Relaxed structures from a DFT study of CoCp(CO)2 adsorbed on amorphous Si3N4 with 4.3 NH2 and 4.3 NH per nm²

They can include metastable forms and reference structures, such as a clean host or a free molecule. Learned potentials proposed many of the starting structures, and made any amorphous part.

A slab (C7CoH33N46O2Si31), relaxed in r2SCAN+rVV10 with the first 39 atoms held:
120
Lattice="10.7284 0 0 0.5929 10.8538 0 0 0 30" pbc="T T F"
H 2.188 4.547 5
H 5.754 2.33 5.18
H 10.494 4.261 5.169
H 3.997 7.335 5.398
H 6.981 8.052 5.417
H 3.483 2.948 5.589
H 6.258 10.457 5.727
H 5.228 4.859 5.786
Si 1.007 4.577 5.898
H 1.956 8.568 6.009
H 10.335 1.802 6.179
N 3.734 6.919 6.282
Si 5.192 1.868 6.478
N 3.711 2.662 6.536
N 8.811 6.255 6.483
H 2.967 10.382 6.474
N 5.474 0.144 6.553
H 8.732 0.884 6.606
H 11.187 8.916 6.608
N 0.959 6.191 6.706
Si 7.428 7.49 6.714
N 8.138 0.096 6.828
Si 4.791 5.75 6.882
Si 2.231 7.385 6.867
N 10.335 8.554 7.019
N 1.193 3.546 7.276
Si 10.277 6.88 7.401
N 3.258 10.443 7.433
Si 10.619 2.415 7.501
N 6.178 6.616 7.522
Si 6.697 0.455 7.707
N 6.376 2.136 7.84
Si 2.889 3.427 7.774
Si 9.291 9.658 7.783
Si 8.696 4.95 7.914
N 7.897 8.588 7.904
N 9.094 3.269 7.985
N 3.942 4.813 8.137
N 2.371 7.853 8.543
Si 2.255 0.796 8.613
N 0.534 1.143 8.566
Si 3.473 9.262 8.637
Si 7.492 3.031 8.845
N 9.797 5.968 8.789
N 7.276 4.749 8.899
N 3.076 2.261 8.995
N 4.975 8.638 8.982
Si 6.623 8.932 9.007
Si 6.405 6.201 9.217
N 7.1 10.533 9.339
N 9.645 10.523 9.303
Si 3.916 5.081 9.822
N 3.396 10.562 9.811
Si 10.519 0.268 9.899
Si 2.001 7.07 10.109
N 6.936 7.639 10.145
N 4.995 6.273 10.226
N 2.298 5.34 10.271
Si 10.056 5.747 10.449
N 7.772 2.462 10.467
Si 8.429 10.301 10.489
Si 3.642 2.437 10.624
N 4.633 3.778 10.61
Si 4.785 7.948 10.622
N 0.954 9.677 10.608
N 10.53 4.109 10.817
N 0.414 7.043 10.758
N 3.079 8.018 11.139
N 4.719 1.244 11.229
N 10.451 1.35 11.279
Si 9.422 2.784 11.274
N 8.965 8.822 11.309
Si 4.327 10.7 11.278
Si 1.465 4.258 11.396
Si 10.638 8.555 11.405
Si 6.426 1.742 11.536
H 5.032 4.044 11.503
N 8.756 6.041 11.521
N 2.209 2.684 11.577
Si 7.898 7.491 11.556
N 5.224 9.284 11.681
Si 2.133 9.358 11.832
H 6.185 9.574 11.84
N 7.269 0.282 11.863
H 8.507 5.273 12.139
Si 1.244 1.401 12.234
N 2.903 10.829 12.324
H 8.16 10.841 12.78
N 6.217 2.752 12.895
N 8.988 3.255 12.887
N 0.851 8.79 12.869
N 1.607 4.971 12.955
N 6.982 7.41 13.004
H 6.801 3.547 13.098
H 1.261 5.91 13.08
H 6.291 8.105 13.25
H 8.454 2.584 13.427
H 5.342 2.74 13.395
H 9.829 3.47 13.414
H 0.955 8.094 13.594
N 0.759 1.853 13.83
H 1.393 4.386 13.751
H 7.512 7.135 13.819
H 3.794 7.786 13.76
H 10.705 1.327 14.198
H 1.519 1.818 14.498
C 3.884 8.084 14.795
O 3.892 1.579 14.865
C 4.118 0.473 15.104
H 2.271 9.597 15.05
O 7.84 10.094 15.119
C 6.712 9.912 15.285
H 5.661 6.939 15.485
C 3.082 9.031 15.485
Co 5.028 9.697 15.506
C 4.875 7.643 15.709
C 3.539 9.119 16.85
C 4.646 8.265 16.987
H 3.123 9.757 17.613
H 5.242 8.124 17.874

A slab (C7CoH33N46O2Si31), relaxed in r2SCAN+rVV10 with the first 39 atoms held:
120
Lattice="10.7284 0 0 0.5929 10.8538 0 0 0 30" pbc="T T F"
H 2.188 4.547 5
H 5.754 2.33 5.18
H 10.494 4.261 5.169
H 3.997 7.335 5.398
H 6.981 8.052 5.417
H 3.483 2.948 5.589
H 6.258 10.457 5.727
H 5.228 4.859 5.786
Si 1.007 4.577 5.898
H 1.956 8.568 6.009
H 10.335 1.802 6.179
N 3.734 6.919 6.282
Si 5.192 1.868 6.478
N 3.711 2.662 6.536
N 8.811 6.255 6.483
H 2.967 10.382 6.474
N 5.474 0.144 6.553
H 8.732 0.884 6.606
H 11.187 8.916 6.608
N 0.959 6.191 6.706
Si 7.428 7.49 6.714
N 8.138 0.096 6.828
Si 4.791 5.75 6.882
Si 2.231 7.385 6.867
N 10.335 8.554 7.019
N 1.193 3.546 7.276
Si 10.277 6.88 7.401
N 3.258 10.443 7.433
Si 10.619 2.415 7.501
N 6.178 6.616 7.522
Si 6.697 0.455 7.707
N 6.376 2.136 7.84
Si 2.889 3.427 7.774
Si 9.291 9.658 7.783
Si 8.696 4.95 7.914
N 7.897 8.588 7.904
N 9.094 3.269 7.985
N 3.942 4.813 8.137
N 2.371 7.853 8.543
Si 2.259 0.794 8.617
N 0.536 1.135 8.561
Si 3.486 9.261 8.629
Si 7.496 3.03 8.837
N 9.806 5.958 8.786
N 7.273 4.74 8.887
N 3.074 2.26 8.998
N 4.98 8.628 9.004
Si 6.64 8.916 9.04
Si 6.425 6.198 9.214
N 7.099 10.53 9.345
N 9.639 10.516 9.318
Si 3.917 5.099 9.823
N 3.422 10.557 9.809
Si 10.518 0.269 9.896
Si 1.962 7.066 10.101
N 7.043 7.585 10.091
N 5.014 6.284 10.248
N 2.29 5.346 10.264
Si 10.041 5.737 10.446
N 7.788 2.464 10.457
Si 8.418 10.336 10.514
Si 3.652 2.449 10.623
N 4.629 3.794 10.597
Si 4.705 7.944 10.616
N 0.956 9.68 10.606
N 10.534 4.111 10.832
N 11.107 7.053 10.764
N 3.034 7.991 11.145
N 4.74 1.269 11.24
N 10.478 1.353 11.269
Si 9.433 2.773 11.275
Si 4.379 10.707 11.263
Si 1.471 4.262 11.398
Si 10.63 8.575 11.424
N 8.951 8.861 11.385
Si 6.45 1.777 11.544
H 5.081 4.021 11.477
N 8.719 6.007 11.497
Si 7.919 7.497 11.539
N 2.223 2.695 11.583
N 5.269 9.278 11.586
Si 2.142 9.37 11.822
N 7.384 0.392 11.896
Si 1.266 1.4 12.225
H 8.606 5.322 12.236
N 2.938 10.83 12.313
H 5.693 9.116 12.493
H 7.909 10.706 12.746
N 6.196 2.87 12.832
N 9.006 3.198 12.91
N 0.864 8.812 12.875
N 1.619 4.983 12.955
N 7.031 7.573 13.03
H 1.263 5.92 13.076
H 6.927 3.47 13.181
H 6.553 6.722 13.3
H 8.567 2.436 13.417
H 5.38 2.795 13.417
H 9.859 3.419 13.417
H 0.976 8.116 13.598
N 0.773 1.833 13.827
H 1.408 4.401 13.753
H 3.864 7.936 13.844
H 7.571 7.916 13.814
H 10.73 1.286 14.188
H 1.531 1.813 14.498
O 3.896 1.832 14.893
C 3.906 8.288 14.864
H 2.257 9.773 14.969
C 4.109 0.725 15.138
O 7.815 10.2 15.096
C 6.68 10.096 15.285
C 3.057 9.246 15.468
Co 4.998 9.944 15.541
H 5.686 7.226 15.694
C 4.869 7.915 15.844
C 3.457 9.416 16.844
C 4.569 8.59 17.078
H 2.998 10.087 17.552
H 5.126 8.505 17.997

A slab (C7CoH33N46O2Si31), relaxed in r2SCAN+rVV10 with the first 39 atoms held:
120
Lattice="10.7284 0 0 0.5929 10.8538 0 0 0 30" pbc="T T F"
H 2.188 4.547 5
H 5.754 2.33 5.18
H 10.494 4.261 5.169
H 3.997 7.335 5.398
H 6.981 8.052 5.417
H 3.483 2.948 5.589
H 6.258 10.457 5.727
H 5.228 4.859 5.786
Si 1.007 4.577 5.898
H 1.956 8.568 6.009
H 10.335 1.802 6.179
N 3.734 6.919 6.282
Si 5.192 1.868 6.478
N 3.711 2.662 6.536
N 8.811 6.255 6.483
H 2.967 10.382 6.474
N 5.474 0.144 6.553
H 8.732 0.884 6.606
H 11.187 8.916 6.608
N 0.959 6.191 6.706
Si 7.428 7.49 6.714
N 8.138 0.096 6.828
Si 4.791 5.75 6.882
Si 2.231 7.385 6.867
N 10.335 8.554 7.019
N 1.193 3.546 7.276
Si 10.277 6.88 7.401
N 3.258 10.443 7.433
Si 10.619 2.415 7.501
N 6.178 6.616 7.522
Si 6.697 0.455 7.707
N 6.376 2.136 7.84
Si 2.889 3.427 7.774
Si 9.291 9.658 7.783
Si 8.696 4.95 7.914
N 7.897 8.588 7.904
N 9.094 3.269 7.985
N 3.942 4.813 8.137
N 2.371 7.853 8.543
Si 2.263 0.795 8.616
N 0.542 1.14 8.56
Si 3.484 9.26 8.629
Si 7.496 3.029 8.838
N 9.8 5.963 8.787
N 7.274 4.742 8.893
N 3.078 2.262 8.998
N 4.98 8.624 8.99
Si 6.637 8.92 9.035
Si 6.422 6.199 9.217
N 7.101 10.532 9.343
N 9.645 10.53 9.309
Si 3.917 5.094 9.823
N 3.43 10.56 9.807
Si 10.526 0.27 9.893
Si 1.966 7.069 10.1
N 7.018 7.598 10.109
N 5.01 6.281 10.247
N 2.295 5.345 10.277
Si 10.039 5.743 10.449
N 7.786 2.458 10.458
Si 8.428 10.342 10.504
Si 3.652 2.447 10.624
N 4.633 3.79 10.598
Si 4.712 7.945 10.608
N 0.97 9.681 10.592
N 10.526 4.111 10.823
N 0.384 7.052 10.757
N 3.039 7.998 11.133
N 4.742 1.269 11.242
N 10.479 1.353 11.269
Si 9.434 2.772 11.275
Si 4.379 10.706 11.262
Si 1.461 4.258 11.396
Si 10.642 8.578 11.412
N 8.967 8.864 11.351
Si 6.45 1.774 11.543
H 5.085 4.021 11.477
N 8.728 6.029 11.513
Si 7.926 7.516 11.542
N 2.221 2.693 11.584
N 5.249 9.275 11.598
Si 2.143 9.372 11.829
N 7.382 0.385 11.896
Si 1.266 1.396 12.231
H 8.574 5.327 12.229
N 2.947 10.832 12.316
H 5.874 9.151 12.387
H 7.873 10.673 12.726
N 6.194 2.861 12.838
N 9.005 3.2 12.907
N 0.858 8.821 12.86
N 1.572 4.958 12.969
N 7.067 7.692 13.04
H 1.175 5.88 13.097
H 6.92 3.458 13.201
H 3.531 6.814 13.305
H 6.35 7.016 13.276
H 8.585 2.437 13.428
H 5.378 2.774 13.42
H 9.842 3.466 13.418
H 0.983 8.181 13.634
H 1.298 4.349 13.73
N 0.782 1.814 13.839
H 7.672 7.805 13.845
H 10.721 1.275 14.177
C 3.823 7.029 14.323
H 4.227 9.216 14.311
H 1.531 1.69 14.51
C 4.187 8.284 14.856
H 3.535 5.06 15.327
C 3.818 6.099 15.41
Co 2.491 7.601 15.833
C 1.081 6.64 15.994
O 10.861 5.991 16.077
C 1.659 9.078 16.109
C 4.455 8.119 16.266
O 1.112 10.075 16.283
C 4.252 6.765 16.601
H 4.741 8.907 16.945
H 4.36 6.322 17.578

A slab (C7CoH33N46O2Si31), relaxed in r2SCAN+rVV10 with the first 39 atoms held:
120
Lattice="10.7284 0 0 0.5929 10.8538 0 0 0 30" pbc="T T F"
H 2.188 4.547 5
H 5.754 2.33 5.18
H 10.494 4.261 5.169
H 3.997 7.335 5.398
H 6.981 8.052 5.417
H 3.483 2.948 5.589
H 6.258 10.457 5.727
H 5.228 4.859 5.786
Si 1.007 4.577 5.898
H 1.956 8.568 6.009
H 10.335 1.802 6.179
N 3.734 6.919 6.282
Si 5.192 1.868 6.478
N 3.711 2.662 6.536
N 8.811 6.255 6.483
H 2.967 10.382 6.474
N 5.474 0.144 6.553
H 8.732 0.884 6.606
H 11.187 8.916 6.608
N 0.959 6.191 6.706
Si 7.428 7.49 6.714
N 8.138 0.096 6.828
Si 4.791 5.75 6.882
Si 2.231 7.385 6.867
N 10.335 8.554 7.019
N 1.193 3.546 7.276
Si 10.277 6.88 7.401
N 3.258 10.443 7.433
Si 10.619 2.415 7.501
N 6.178 6.616 7.522
Si 6.697 0.455 7.707
N 6.376 2.136 7.84
Si 2.889 3.427 7.774
Si 9.291 9.658 7.783
Si 8.696 4.95 7.914
N 7.897 8.588 7.904
N 9.094 3.269 7.985
N 3.942 4.813 8.137
N 2.371 7.853 8.543
Si 2.265 0.795 8.617
N 0.543 1.142 8.564
Si 3.485 9.26 8.63
Si 7.494 3.03 8.84
N 9.799 5.965 8.786
N 7.275 4.743 8.893
N 3.081 2.263 8.999
N 4.979 8.624 8.994
Si 6.635 8.921 9.034
Si 6.421 6.2 9.217
N 7.103 10.532 9.342
N 9.648 10.528 9.308
Si 3.917 5.093 9.822
N 3.427 10.558 9.808
Si 10.525 0.272 9.897
Si 1.97 7.066 10.1
N 7.015 7.601 10.114
N 5.01 6.279 10.242
N 2.294 5.342 10.272
Si 10.042 5.742 10.445
N 7.781 2.46 10.46
Si 8.43 10.34 10.502
Si 3.652 2.446 10.626
N 4.636 3.791 10.609
Si 4.714 7.94 10.617
N 0.968 9.687 10.607
N 10.526 4.106 10.806
N 0.388 7.051 10.756
N 3.041 7.997 11.134
N 4.738 1.264 11.241
N 10.472 1.357 11.273
Si 9.427 2.779 11.272
N 8.974 8.864 11.349
Si 4.374 10.705 11.265
Si 1.456 4.256 11.39
Si 10.647 8.574 11.413
Si 6.445 1.771 11.549
H 5.035 4.066 11.498
N 8.732 6.028 11.51
Si 7.935 7.516 11.537
N 2.221 2.693 11.583
N 5.237 9.271 11.613
Si 2.147 9.363 11.833
N 7.375 0.378 11.889
Si 1.261 1.398 12.228
H 8.584 5.319 12.222
H 5.931 9.172 12.345
N 2.938 10.832 12.318
H 7.907 10.693 12.74
N 6.206 2.787 12.904
N 8.994 3.245 12.889
N 0.863 8.803 12.872
N 1.544 4.96 12.957
N 7.089 7.7 13.045
H 6.814 3.559 13.126
H 1.167 5.89 13.075
H 5.288 2.87 13.307
H 6.422 6.974 13.283
H 8.48 2.554 13.423
H 9.829 3.478 13.417
H 1.011 8.107 13.591
H 1.288 4.364 13.733
O 4.641 5.675 13.671
N 0.769 1.828 13.83
H 7.726 7.815 13.824
H 10.678 1.337 14.164
H 4.603 9.477 14.155
C 4.059 6.353 14.4
H 1.503 1.738 14.522
H 2.105 9.913 14.981
C 4.206 9.213 15.123
Co 3.307 7.385 15.546
C 2.886 9.442 15.558
C 1.992 6.325 15.822
O 1.104 5.619 16.03
H 5.95 8.211 16.125
C 4.92 8.53 16.174
C 2.767 8.861 16.86
C 4.04 8.336 17.257
H 1.867 8.834 17.456
H 4.263 7.847 18.192

A slab (C7CoH33N46O2Si31), relaxed in r2SCAN+rVV10 with the first 39 atoms held:
120
Lattice="10.7284 0 0 0.5929 10.8538 0 0 0 30" pbc="T T F"
H 2.188 4.547 5
H 5.754 2.33 5.18
H 10.494 4.261 5.169
H 3.997 7.335 5.398
H 6.981 8.052 5.417
H 3.483 2.948 5.589
H 6.258 10.457 5.727
H 5.228 4.859 5.786
Si 1.007 4.577 5.898
H 1.956 8.568 6.009
H 10.335 1.802 6.179
N 3.734 6.919 6.282
Si 5.192 1.868 6.478
N 3.711 2.662 6.536
N 8.811 6.255 6.483
H 2.967 10.382 6.474
N 5.474 0.144 6.553
H 8.732 0.884 6.606
H 11.187 8.916 6.608
N 0.959 6.191 6.706
Si 7.428 7.49 6.714
N 8.138 0.096 6.828
Si 4.791 5.75 6.882
Si 2.231 7.385 6.867
N 10.335 8.554 7.019
N 1.193 3.546 7.276
Si 10.277 6.88 7.401
N 3.258 10.443 7.433
Si 10.619 2.415 7.501
N 6.178 6.616 7.522
Si 6.697 0.455 7.707
N 6.376 2.136 7.84
Si 2.889 3.427 7.774
Si 9.291 9.658 7.783
Si 8.696 4.95 7.914
N 7.897 8.588 7.904
N 9.094 3.269 7.985
N 3.942 4.813 8.137
N 2.371 7.853 8.543
Si 2.253 0.798 8.612
N 0.532 1.138 8.566
Si 3.477 9.263 8.633
Si 7.498 3.027 8.841
N 9.803 5.96 8.79
N 7.272 4.737 8.888
N 3.075 2.261 8.994
N 4.977 8.648 9.031
Si 6.639 8.913 9.032
Si 6.418 6.192 9.211
N 7.097 10.527 9.338
N 9.643 10.515 9.319
Si 3.911 5.101 9.822
N 3.404 10.562 9.807
Si 10.521 0.267 9.908
Si 1.958 7.069 10.112
N 7.042 7.58 10.076
N 5.005 6.289 10.237
N 2.287 5.347 10.268
N 7.791 2.457 10.461
Si 10.043 5.738 10.454
Si 8.415 10.337 10.504
Si 3.654 2.449 10.617
N 4.63 3.797 10.597
Si 4.7 7.942 10.63
N 0.954 9.678 10.622
N 10.533 4.111 10.835
N 11.104 7.057 10.772
N 4.742 1.263 11.22
N 3.034 7.992 11.157
Si 4.372 10.708 11.244
N 10.48 1.353 11.284
Si 9.436 2.776 11.29
Si 1.472 4.259 11.407
Si 10.624 8.575 11.446
N 8.936 8.854 11.375
Si 6.45 1.769 11.541
H 5.075 4.042 11.474
N 8.722 6.013 11.511
Si 7.924 7.487 11.504
N 2.229 2.687 11.58
N 5.28 9.28 11.612
Si 2.136 9.367 11.847
N 7.384 0.385 11.891
Si 1.274 1.396 12.24
H 8.577 5.32 12.238
N 2.955 10.823 12.323
H 5.362 9.148 12.614
H 7.806 10.628 12.68
O 6.901 7.369 12.84
N 6.186 2.816 12.864
N 8.994 3.223 12.907
N 0.859 8.819 12.887
N 1.614 4.956 12.973
H 1.143 5.838 13.125
H 6.859 3.496 13.181
H 5.301 2.834 13.342
H 9.795 3.567 13.426
H 8.551 2.501 13.464
H 0.94 8.147 13.636
H 1.388 4.324 13.731
N 0.81 1.829 13.845
H 8.98 0.056 13.976
H 4.915 7.406 14.051
C 6.907 7.919 14.053
H 10.697 1.393 14.198
H 1.546 1.688 14.525
O 9.949 6.291 14.541
N 5.65 7.898 14.544
H 6.363 0.219 14.63
C 9.266 7.225 14.672
C 9.109 10.528 14.874
Co 8.323 8.597 14.97
C 7.727 10.575 15.2
H 5.51 8.133 15.51
H 10.796 9.51 15.91
C 9.749 9.769 15.892
C 7.524 9.886 16.445
C 8.772 9.391 16.87
H 6.586 9.793 16.971
H 8.96 8.812 17.761

A slab (H28N46Si31), relaxed in r2SCAN+rVV10 with the first 39 atoms held:
105
Lattice="10.7284 0 0 0.5929 10.8538 0 0 0 26" pbc="T T F"
H 2.188 4.547 5
H 5.754 2.33 5.18
H 10.494 4.261 5.169
H 3.997 7.335 5.398
H 6.981 8.052 5.417
H 3.483 2.948 5.589
H 6.258 10.457 5.727
H 5.228 4.859 5.786
Si 1.007 4.577 5.898
H 1.956 8.568 6.009
H 10.335 1.802 6.179
N 3.734 6.919 6.282
Si 5.192 1.868 6.478
N 3.711 2.662 6.536
N 8.811 6.255 6.483
H 2.967 10.382 6.474
N 5.474 0.144 6.553
H 8.732 0.884 6.606
H 11.187 8.916 6.608
N 0.959 6.191 6.706
Si 7.428 7.49 6.714
N 8.138 0.096 6.828
Si 4.791 5.75 6.882
Si 2.231 7.385 6.867
N 10.335 8.554 7.019
N 1.193 3.546 7.276
Si 10.277 6.88 7.401
N 3.258 10.443 7.433
Si 10.619 2.415 7.501
N 6.178 6.616 7.522
Si 6.697 0.455 7.707
N 6.376 2.136 7.84
Si 2.889 3.427 7.774
Si 9.291 9.658 7.783
Si 8.696 4.95 7.914
N 7.897 8.588 7.904
N 9.094 3.269 7.985
N 3.942 4.813 8.137
N 2.371 7.853 8.543
Si 2.255 0.796 8.612
N 0.534 1.143 8.567
Si 3.473 9.262 8.639
Si 7.492 3.033 8.843
N 9.796 5.969 8.789
N 7.276 4.75 8.899
N 3.075 2.261 8.994
N 4.974 8.641 8.992
Si 6.624 8.93 9.009
Si 6.405 6.203 9.218
N 7.102 10.532 9.34
N 9.648 10.518 9.304
Si 3.915 5.084 9.822
N 3.396 10.564 9.811
Si 10.522 0.264 9.9
Si 1.999 7.075 10.111
N 6.942 7.638 10.144
N 4.995 6.275 10.227
N 2.299 5.343 10.275
N 7.771 2.462 10.465
Si 10.056 5.749 10.45
Si 8.432 10.297 10.489
Si 3.641 2.437 10.62
N 4.633 3.779 10.609
Si 4.778 7.948 10.632
N 0.957 9.677 10.617
N 10.53 4.109 10.814
N 0.412 7.046 10.758
N 3.075 8.022 11.14
N 4.719 1.245 11.226
N 10.45 1.351 11.277
Si 9.423 2.784 11.27
N 8.963 8.822 11.317
Si 4.326 10.7 11.278
Si 1.464 4.259 11.395
Si 10.638 8.555 11.413
Si 6.425 1.743 11.528
H 5.027 4.053 11.501
N 8.758 6.041 11.526
N 2.209 2.684 11.575
Si 7.895 7.489 11.563
N 5.222 9.285 11.694
H 6.186 9.574 11.834
N 7.271 0.285 11.858
Si 2.133 9.356 11.85
H 8.509 5.269 12.138
Si 1.244 1.398 12.23
N 2.907 10.832 12.327
H 8.159 10.842 12.775
N 6.22 2.741 12.902
N 8.986 3.258 12.882
N 0.844 8.796 12.876
N 1.598 4.963 12.957
N 6.973 7.411 13
H 6.788 3.552 13.085
H 1.288 5.916 13.077
H 6.218 8.036 13.233
H 8.447 2.594 13.424
H 5.32 2.767 13.352
H 9.823 3.479 13.413
H 0.943 8.132 13.63
H 1.349 4.384 13.747
N 0.758 1.845 13.831
H 7.401 7.005 13.817
H 10.69 1.319 14.171
H 1.507 1.733 14.504
